Relaxed structures: P42/mnm CoGa3(001) on Pm-3m SrHg(100)

2 cells of CoGa3(001) on 5 of SrHg(100), with [1-10] along [012]; the film is strained by +1.3% and +1.3% in the plane and −1.2% along its normal. The learned potential PET-MAD placed the film on the substrate, for up to three pairs of terminations. DFT then relaxed up to 6 Å on each side of the interface, with the rest of the substrate held and the rest of the film rigid, and the same atoms of each slab alone.

The interface (16 Co, 48 Ga, 15 Hg and 15 Sr atoms), relaxed in r2SCAN+rVV10:
94
Lattice="3.9486 7.8972 0 -7.8972 3.9486 0 0 0 38.4" pbc="T T F"
Hg -1.974 1.969 7.528
Hg -5.923 5.918 7.528
Hg -1.974 5.918 7.528
Hg 1.974 5.918 7.528
Hg -1.974 9.866 7.528
Sr -3.949 3.946 9.402
Sr -0.001 3.946 9.402
Sr -3.949 7.895 9.402
Sr 0 7.895 9.402
Sr 3.948 7.895 9.402
Hg -1.973 1.978 11.348
Hg -5.922 5.926 11.348
Hg -1.973 5.926 11.348
Hg 1.975 5.926 11.348
Hg -1.973 9.875 11.348
Sr -3.951 3.953 13.286
Sr -7.879 3.94 13.41
Sr -0.024 3.967 13.409
Sr -3.963 7.882 13.41
Sr 0.009 7.921 13.411
Hg 1.97 5.927 15.322
Hg -1.948 6.028 15.333
Hg -2.012 9.773 15.329
Hg -1.95 1.935 15.359
Hg -5.96 5.979 15.362
Sr -3.958 3.954 16.954
Sr 0.188 3.919 17.438
Sr 3.737 7.942 17.437
Sr 0.004 7.764 17.547
Sr -3.972 8.039 17.545
Ga -2.272 2.252 18.864
Ga -5.65 5.657 18.864
Ga -1.896 5.411 19.057
Ga -2.079 10.393 19.053
Ga 1.962 5.932 19.765
Ga -3.962 3.956 20.121
Ga -1.986 7.9 20.083
Ga -0.012 1.977 20.17
Co 1.742 3.582 20.294
Co -3.755 6.304 20.289
Co 2.175 8.279 20.299
Co -0.223 9.506 20.285
Ga 0.328 7.529 21.522
Ga -4.305 8.283 21.513
Ga 0.1 4.414 21.658
Ga -4.088 11.392 21.669
Ga -2.394 2.154 21.776
Ga -5.533 5.76 21.776
Ga -2.251 5.553 21.894
Ga -1.732 10.252 21.89
Ga -0.013 1.981 23.195
Ga -3.962 3.948 23.244
Ga 1.96 5.919 23.169
Ga -1.987 7.903 23.259
Co -3.598 9.638 23.349
Co -1.605 3.714 23.367
Co -6.319 4.198 23.371
Co -0.379 6.168 23.354
Ga -2.385 2.184 24.934
Ga 0.197 4.346 24.856
Ga -2.186 5.531 24.865
Ga -5.546 5.723 24.938
Ga 3.737 7.505 24.865
Ga 0.377 7.698 24.938
Ga -4.36 8.107 24.934
Ga -1.778 10.269 24.856
Co -3.719 6.302 26.441
Co 2.204 8.277 26.441
Ga -0.022 1.997 26.523
Co 1.723 3.581 26.453
Ga -3.956 3.941 26.539
Ga 1.967 5.916 26.539
Ga -1.997 7.92 26.523
Co -0.252 9.504 26.453
Ga -5.579 5.667 27.934
Ga 0.344 7.641 27.934
Ga -2.362 2.128 28.034
Ga -4.336 8.051 28.034
Ga -2.22 5.566 28.109
Ga 3.703 7.54 28.109
Ga 0.274 4.311 28.203
Ga -1.7 10.234 28.203
Co -1.6 3.74 29.479
Co -3.575 9.664 29.479
Co -6.276 4.249 29.63
Co -0.353 6.223 29.63
Ga -0.029 2.061 29.921
Ga -3.909 3.468 29.882
Ga 2.014 5.442 29.882
Ga -2.003 7.983 29.921
Ga -4.84 5.835 30.639
Ga 1.083 7.809 30.639
Ga -2.266 5.496 30.91
Ga 3.656 7.47 30.91

The strained slab of P42/mnm CoGa3(001) alone (16 Co and 48 Ga atoms), relaxed in r2SCAN+rVV10:
64
Lattice="3.9486 7.8972 0 -7.8972 3.9486 0 0 0 25.6" pbc="T T F"
Ga -2.311 2.095 6.796
Ga -4.283 8.022 6.796
Ga -0.447 3.93 7.059
Ga -2.43 9.88 7.076
Ga 0.236 1.528 7.787
Ga -4.008 4.008 7.776
Ga 1.912 5.98 7.778
Ga -1.746 7.469 7.788
Co 1.644 3.603 8.069
Co -0.332 9.529 8.071
Co -3.739 6.281 8.247
Co 2.182 8.253 8.247
Ga -5.609 5.645 9.489
Ga 0.311 7.621 9.488
Ga -2.387 2.214 9.595
Ga -4.362 8.136 9.596
Ga -2.152 5.478 9.678
Ga -4.126 11.399 9.678
Ga 0.262 4.313 9.798
Ga -1.712 10.239 9.801
Ga -0.034 1.953 11.166
Ga -3.959 3.994 11.152
Ga 1.964 5.968 11.152
Ga -2.009 7.876 11.166
Co -1.62 3.707 11.266
Co -6.308 4.208 11.258
Co -0.385 6.183 11.255
Co -3.595 9.629 11.267
Ga 0.191 4.349 12.773
Ga -2.192 5.533 12.782
Ga 3.731 7.508 12.782
Ga -1.784 10.272 12.773
Ga -2.391 2.187 12.851
Ga -5.551 5.726 12.855
Ga 0.371 7.7 12.855
Ga -4.366 8.11 12.851
Ga -0.028 1.999 14.44
Co 1.717 3.583 14.37
Co -3.725 6.305 14.358
Ga -2.003 7.922 14.44
Co 2.198 8.279 14.358
Co -0.258 9.506 14.37
Ga -3.962 3.944 14.455
Ga 1.961 5.918 14.455
Ga -5.585 5.67 15.851
Ga 0.338 7.644 15.851
Ga -2.368 2.13 15.951
Ga -2.226 5.568 16.026
Ga 3.697 7.542 16.026
Ga -4.342 8.053 15.951
Ga 0.269 4.313 16.12
Ga -1.706 10.236 16.12
Co -1.606 3.743 17.396
Co -3.581 9.666 17.396
Co -6.282 4.252 17.547
Co -0.359 6.226 17.547
Ga -0.035 2.063 17.838
Ga -3.915 3.471 17.799
Ga 2.008 5.445 17.799
Ga -2.009 7.986 17.838
Ga -4.846 5.838 18.556
Ga 1.077 7.812 18.556
Ga -2.272 5.498 18.826
Ga 3.651 7.473 18.826

The interface (16 Co, 48 Ga, 15 Hg and 15 Sr atoms), relaxed in r2SCAN+rVV10:
94
Lattice="3.9486 7.8972 0 -7.8972 3.9486 0 0 0 35.84" pbc="T T F"
Sr -3.948 3.946 6.895
Sr 0.001 3.946 6.895
Sr -3.948 7.894 6.895
Sr 0.001 7.894 6.895
Sr -3.948 11.843 6.895
Hg -1.974 1.975 8.754
Hg -5.922 5.923 8.754
Hg -1.974 5.923 8.754
Hg 1.975 5.923 8.754
Hg -1.974 9.872 8.754
Sr -7.896 3.947 10.781
Sr -3.948 3.947 10.781
Sr 0.001 3.947 10.781
Sr -3.948 7.896 10.781
Sr 0.001 7.896 10.781
Hg -2.037 1.879 12.748
Hg -5.884 5.842 12.726
Hg -1.906 5.933 12.692
Hg -1.921 9.916 12.788
Hg 1.955 6.06 12.865
Sr -0.009 3.884 14.463
Sr -3.785 7.779 14.608
Sr 0.027 0.056 14.887
Sr -3.982 4.044 14.853
Sr 0.013 8.118 15.137
Hg 2.006 5.663 16.166
Hg -5.984 6.137 16.362
Hg -1.549 5.733 16.458
Hg -1.993 2.415 16.67
Hg -3.164 9.63 17.039
Ga -0.705 10.166 17.712
Ga 0.277 4.024 17.934
Ga 2.369 7.863 17.931
Ga -3.663 6.186 18.029
Co 0.081 1.679 18.247
Co -5.284 4.512 18.274
Co 0.538 6.356 18.256
Co -1.828 7.693 18.25
Ga -7.145 3.707 19.472
Ga 0.053 8.329 19.512
Ga -1.279 5.833 19.643
Ga -5.997 6.298 19.652
Ga -1.395 2.484 19.799
Ga -3.782 3.745 19.804
Ga 2.096 5.644 19.771
Ga -3.359 8.412 19.79
Ga -1.606 9.981 21.12
Ga 0.346 4.096 21.189
Ga -3.599 6.064 21.229
Ga 2.364 8.042 21.161
Co -3.209 1.862 21.318
Co -1.996 4.326 21.324
Co -5.2 7.796 21.314
Co -3.961 10.242 21.29
Ga -1.404 2.489 22.815
Ga -3.821 3.678 22.81
Ga 2.114 5.686 22.8
Ga -3.373 8.437 22.812
Ga -7.149 3.859 22.905
Ga -1.237 5.833 22.936
Ga -5.95 6.28 22.93
Ga -0.026 8.244 22.912
Co 0.116 1.735 24.427
Ga 0.363 4.081 24.428
Co -5.326 4.453 24.43
Ga -3.591 6.055 24.428
Co 0.597 6.427 24.43
Co -1.859 7.658 24.427
Ga 2.332 8.029 24.428
Ga -1.611 10.004 24.428
Ga -7.155 3.859 25.95
Ga -1.233 5.834 25.95
Ga -5.948 6.275 25.947
Ga -0.025 8.25 25.947
Ga -1.396 2.488 26.064
Ga -3.822 3.701 26.068
Ga 2.101 5.676 26.068
Ga -3.37 8.411 26.064
Co -3.213 1.884 27.589
Co -2.001 4.304 27.59
Co -5.187 7.807 27.589
Co -3.975 10.227 27.59
Ga 0.352 4.068 27.676
Ga -3.594 6.058 27.678
Ga 2.329 8.032 27.678
Ga -1.622 9.991 27.676
Ga -7.092 4.007 28.949
Ga -1.169 5.981 28.949
Ga -1.226 2.401 28.986
Ga -4.004 3.788 28.965
Ga 1.919 5.763 28.965
Ga -6.015 6.13 28.959
Ga -0.092 8.104 28.959
Ga -3.2 8.324 28.986

The strained slab of P42/mnm CoGa3(001) alone (16 Co and 48 Ga atoms), relaxed in r2SCAN+rVV10:
64
Lattice="3.9486 7.8972 0 -7.8972 3.9486 0 0 0 25.6" pbc="T T F"
Ga 0.377 4.078 7.309
Ga -3.571 6.052 7.309
Ga 2.352 8.026 7.309
Ga -1.597 10.001 7.309
Co 0.166 1.715 7.661
Co -5.335 4.466 7.661
Co 0.588 6.44 7.661
Co -1.808 7.638 7.661
Ga -7.19 3.751 8.865
Ga -1.267 5.725 8.864
Ga -5.876 6.379 8.864
Ga 0.047 8.354 8.864
Ga -1.416 2.506 9.039
Ga -3.753 3.675 9.039
Ga 2.17 5.649 9.039
Ga -3.39 8.429 9.039
Ga 0.377 4.077 10.518
Ga -3.571 6.052 10.518
Ga 2.351 8.026 10.518
Ga -1.597 10 10.518
Co -3.198 1.862 10.632
Co -1.97 4.319 10.632
Co -5.173 7.785 10.632
Co -3.944 10.242 10.632
Ga -1.383 2.49 12.135
Ga -3.788 3.693 12.132
Ga 2.134 5.667 12.132
Ga -3.357 8.413 12.135
Ga -7.138 3.853 12.254
Ga -1.215 5.827 12.254
Ga -5.926 6.273 12.252
Ga -0.004 8.247 12.252
Co 0.137 1.731 13.759
Ga 0.384 4.077 13.76
Co -5.305 4.449 13.763
Ga -3.57 6.051 13.761
Co 0.618 6.423 13.763
Co -1.837 7.654 13.759
Ga 2.353 8.025 13.761
Ga -1.59 10 13.76
Ga -7.134 3.855 15.282
Ga -1.211 5.83 15.282
Ga -5.927 6.271 15.279
Ga -0.004 8.245 15.279
Ga -1.375 2.484 15.396
Ga -3.801 3.697 15.4
Ga 2.122 5.671 15.4
Ga -3.349 8.407 15.396
Co -3.192 1.88 16.921
Co -1.98 4.3 16.922
Co -5.166 7.803 16.921
Co -3.954 10.223 16.922
Ga 0.373 4.064 17.008
Ga -3.573 6.053 17.01
Ga 2.35 8.028 17.01
Ga -1.601 9.987 17.008
Ga -1.205 2.397 18.318
Ga -3.983 3.784 18.297
Ga -7.071 4.003 18.281
Ga 1.94 5.758 18.297
Ga -1.148 5.977 18.281
Ga -5.994 6.125 18.291
Ga -0.071 8.1 18.291
Ga -3.179 8.32 18.318

The interface (16 Co, 48 Ga, 15 Hg and 15 Sr atoms), relaxed in r2SCAN+rVV10:
94
Lattice="3.9486 7.8972 0 -7.8972 3.9486 0 0 0 38.4" pbc="T T F"
Hg -1.974 1.969 7.593
Hg -5.923 5.918 7.593
Hg -1.974 5.918 7.593
Hg 1.974 5.918 7.593
Hg -1.974 9.866 7.593
Sr -3.949 3.946 9.467
Sr -0.001 3.946 9.467
Sr -3.949 7.895 9.467
Sr 0 7.895 9.467
Sr 3.948 7.895 9.467
Hg -1.973 1.978 11.414
Hg -5.922 5.926 11.414
Hg -1.973 5.926 11.414
Hg 1.975 5.926 11.414
Hg -1.973 9.875 11.414
Sr -0.035 3.916 13.407
Sr -3.941 4.008 13.43
Sr -3.938 7.923 13.397
Sr 0.012 7.891 13.436
Sr -3.952 11.829 13.361
Hg -5.956 5.957 15.287
Hg -1.817 9.862 15.307
Hg -2.077 1.982 15.361
Hg 1.771 5.858 15.405
Hg -1.842 5.929 15.461
Sr -3.959 11.694 17.032
Sr -3.909 7.976 17.184
Sr -0.032 3.719 17.478
Sr -4.14 4.205 17.494
Sr 0.146 8.01 17.782
Ga 2.329 5.505 19.356
Ga -5.662 6.625 19.519
Ga -2.706 6.386 19.551
Ga -2.506 2.784 19.733
Ga -6.376 3.263 19.711
Ga -0.8 0.851 19.831
Ga -0.284 5.579 19.867
Ga -0.558 9.488 20.576
Ga -3.119 8.709 20.783
Ga -0.222 3.201 21.068
Ga -4.438 4.825 21.075
Ga 1.262 7.272 21.134
Co -2.099 4.722 21.289
Co -6.765 5.217 21.295
Co -1.114 7.294 21.32
Co -4.326 10.741 21.254
Ga -0.779 0.746 22.742
Ga -6.292 3.297 22.652
Ga -2.868 6.606 22.723
Ga -2.996 3.102 22.751
Ga -0.393 5.47 22.788
Ga -4.975 9.172 22.847
Ga -6.128 6.747 22.914
Ga -0.309 8.661 23.061
Ga -0.642 3.076 24.292
Ga -4.556 4.985 24.275
Ga 1.429 6.995 24.325
Ga -2.646 8.996 24.345
Co -2.322 1.446 24.41
Co -4.833 2.667 24.44
Co 1.11 4.658 24.401
Co -4.326 7.344 24.41
Ga -2.985 3.246 25.93
Ga -6.149 6.79 25.933
Ga -0.226 8.764 25.933
Ga -4.959 9.169 25.93
Ga -0.825 0.687 26.011
Ga -6.344 3.439 26.002
Ga -0.421 5.413 26.002
Ga -2.8 6.61 26.011
Co -2.22 4.785 27.517
Co -6.919 5.256 27.52
Co -0.996 7.231 27.52
Co -4.195 10.708 27.517
Ga -0.624 3.045 27.608
Ga -4.571 5.013 27.606
Ga 1.351 6.988 27.606
Ga -2.598 8.968 27.608
Ga -0.816 0.676 29.079
Ga -6.353 3.439 29.079
Ga -0.43 5.414 29.079
Ga -2.791 6.599 29.079
Ga -6.192 6.707 29.244
Ga -0.27 8.681 29.244
Ga -2.939 3.341 29.253
Ga -4.913 9.264 29.253
Co -2.36 1.448 30.518
Co -4.803 2.671 30.514
Co 1.12 4.645 30.514
Co -4.334 7.371 30.518
Ga -0.618 3.043 30.873
Ga -4.567 5.021 30.876
Ga 1.356 6.995 30.876
Ga -2.592 8.966 30.873

The strained slab of P42/mnm CoGa3(001) alone (16 Co and 48 Ga atoms), relaxed in r2SCAN+rVV10:
64
Lattice="3.9486 7.8972 0 -7.8972 3.9486 0 0 0 25.6" pbc="T T F"
Ga -0.887 0.463 7.217
Ga -6.25 3.655 7.219
Ga -0.532 5.221 7.219
Ga -2.658 6.795 7.216
Ga -3.73 3.265 7.352
Ga 1.291 3.439 7.351
Ga -4.482 8.576 7.353
Ga 0.542 8.751 7.351
Ga -1.066 2.882 8.473
Ga -4.7 5.485 8.473
Ga 1.511 6.53 8.473
Ga -2.124 9.133 8.474
Co -2.425 4.803 8.68
Co -7.052 5.422 8.68
Co -0.764 7.213 8.679
Co -4.035 10.543 8.679
Ga -0.86 0.626 10.156
Ga -6.278 3.492 10.158
Ga -0.418 5.343 10.159
Ga -2.773 6.675 10.156
Ga -3.056 3.288 10.347
Ga -6.217 6.836 10.346
Ga -0.133 8.728 10.346
Ga -4.868 9.132 10.348
Ga -0.626 3.048 11.801
Ga -4.568 5.036 11.804
Ga 1.384 6.981 11.804
Ga -2.559 8.965 11.802
Co -2.321 1.43 11.867
Co -4.817 2.689 11.868
Co 1.101 4.655 11.868
Co -4.291 7.362 11.867
Ga -2.973 3.248 13.39
Ga -6.136 6.792 13.392
Ga -0.213 8.766 13.392
Ga -4.947 9.171 13.39
Ga -0.813 0.689 13.47
Ga -6.332 3.441 13.461
Ga -0.409 5.416 13.461
Ga -2.787 6.612 13.47
Co -2.208 4.788 14.976
Co -6.906 5.259 14.979
Co -0.983 7.233 14.979
Co -4.182 10.711 14.976
Ga -0.611 3.047 15.067
Ga -4.559 5.016 15.065
Ga 1.364 6.99 15.065
Ga -2.585 8.97 15.067
Ga -0.804 0.678 16.538
Ga -6.341 3.442 16.538
Ga -0.418 5.416 16.538
Ga -2.778 6.601 16.538
Ga -2.927 3.343 16.712
Ga -6.18 6.709 16.703
Ga -0.257 8.684 16.703
Ga -4.901 9.266 16.712
Co -2.348 1.45 17.977
Co -4.79 2.673 17.973
Co 1.132 4.648 17.973
Co -4.322 7.373 17.977
Ga -0.606 3.046 18.332
Ga -4.555 5.023 18.335
Ga 1.368 6.997 18.335
Ga -2.58 8.969 18.332
